Relaxed structures from a DFT study of the aqueous cleavage of the Si-O bond of Si(OH)2-O in the ring Si(OH)2O(Si(OH)2O)2 (a cluster model of strained SiO2) by water; 3 further explicit waters

They can include metastable forms and fragments. Learned potentials proposed many of the starting structures.

The reactants' complex (14 H, 13 O and 3 Si atoms, singlet), relaxed in B3LYP-D4 in a continuum of water:
30
pbc="F F F"
O -2.212 -1.2 -1.421
Si -1.083 -1.254 -0.253
O -1.271 -2.662 0.521
O 0.435 -1.104 -0.86
Si 1.583 0.074 -0.818
O 2.071 0.475 -2.304
O 2.893 -0.404 0.017
O 0.855 1.337 -0.052
Si -0.437 1.427 0.95
O 0.049 1.645 2.483
O -1.46 2.608 0.481
O -1.265 0.031 0.761
O -2.241 1.485 -2.118
O 1.922 -0.395 2.604
O 0.523 -2.797 2.568
O -0.007 1.278 -3.775
H -2.359 -0.293 -1.783
H -0.647 -2.819 1.274
H 1.339 0.766 -2.92
H 2.731 -0.458 0.991
H 0.747 0.996 2.745
H -1.199 3.539 0.547
H -3.01 1.853 -2.581
H -2.127 2.04 -1.32
H 2.561 -0.405 3.334
H 1.439 -1.255 2.666
H 1.153 -3.53 2.471
H 0.078 -2.964 3.416
H -0.266 0.618 -4.437
H -0.795 1.37 -3.188

The products' complex (14 H, 13 O and 3 Si atoms, singlet), relaxed in B3LYP-D4 in a continuum of water:
30
pbc="F F F"
O -1.078 -2.606 -1.167
Si -1.637 -1.348 -0.291
O -3.206 -1.591 0.069
O -1.444 0.042 -1.113
Si -0.506 1.179 -1.813
O -0.729 2.595 -1.043
O -0.89 1.328 -3.394
O 1.059 0.71 -1.814
Si 0.513 -0.952 1.956
O 0.348 -1.399 3.518
O 1.76 -1.764 1.301
O -0.869 -1.239 1.137
O -1.249 2.341 1.625
O 1.578 -1.945 -1.411
O 2.575 1.693 0.111
O 0.825 0.651 1.951
H -0.119 -2.552 -1.396
H -3.854 -1.654 -0.648
H -0.938 2.565 -0.077
H -1.817 1.466 -3.638
H 0.23 -2.338 3.729
H 1.796 -1.86 0.316
H -1.238 3.147 2.166
H -2.113 1.929 1.794
H 2.258 -2.368 -1.956
H 1.515 -1.006 -1.71
H 1.676 1.104 -1.127
H 3.443 1.266 0.168
H 2.051 1.324 0.862
H 0.061 1.283 1.899

An intermediate (14 H, 13 O and 3 Si atoms, singlet), relaxed in B3LYP-D4 in a continuum of water:
30
pbc="F F F"
O 2.574 -1.532 1.059
Si 2.48 -0.58 -0.271
O 3.951 -0.6 -0.988
O 2.247 0.998 0.169
Si 0.885 1.884 -0.012
O 0.178 2.197 1.445
O 1.229 3.342 -0.656
O -0.192 1.023 -0.837
Si -0.405 -0.497 -1.56
O -0.15 -0.581 -3.218
O -0.899 -1.829 -0.62
O 1.269 -0.986 -1.237
O -2.125 -0.149 -1.822
O -1.478 0.331 2.293
O -3.277 0.288 0.529
O -0.073 -1.801 1.888
H 1.708 -1.717 1.491
H 4.377 -1.454 -1.153
H 0.626 2.759 2.096
H 1.81 3.392 -1.43
H 0.774 -0.77 -3.434
H -1.861 -1.949 -0.612
H -2.28 0.599 -2.415
H -2.877 0.175 -0.388
H -0.856 1.083 2.051
H -0.935 -0.531 2.208
H -3.754 1.133 0.51
H -2.231 0.315 1.558
H -0.321 -2.587 2.401
H -0.394 -1.957 0.952

An intermediate (14 H, 13 O and 3 Si atoms, singlet), relaxed in B3LYP-D4 in a continuum of water:
30
pbc="F F F"
O -1.47 -2.366 -0.311
Si -0.421 -1.932 0.846
O 0.09 -3.346 1.482
O -1.118 -1.006 2.01
Si -0.805 0.541 2.472
O -2.013 1.548 2.038
O -0.727 0.514 4.103
O 0.596 0.958 1.774
Si 1.494 0.442 0.424
O 2.996 0.497 1.111
O 0.963 1.684 -0.554
O 0.798 -1.048 0.223
O 0.869 -0.86 -3.086
O -1.703 -0.422 -2.154
O -1.743 1.886 -0.671
O 2.597 -0.079 -1.251
H -1.64 -1.691 -1.021
H 0.622 -3.323 2.291
H -2.046 1.762 1.073
H -0.755 1.352 4.587
H 2.978 0.735 2.049
H 1.368 1.763 -1.429
H 0.977 -0.376 -3.918
H -0.054 -0.667 -2.79
H -1.818 0.438 -1.678
H -2.422 -0.47 -2.803
H -2.094 2.694 -1.077
H -0.758 1.975 -0.687
H 3.247 -0.778 -1.076
H 1.991 -0.423 -1.977
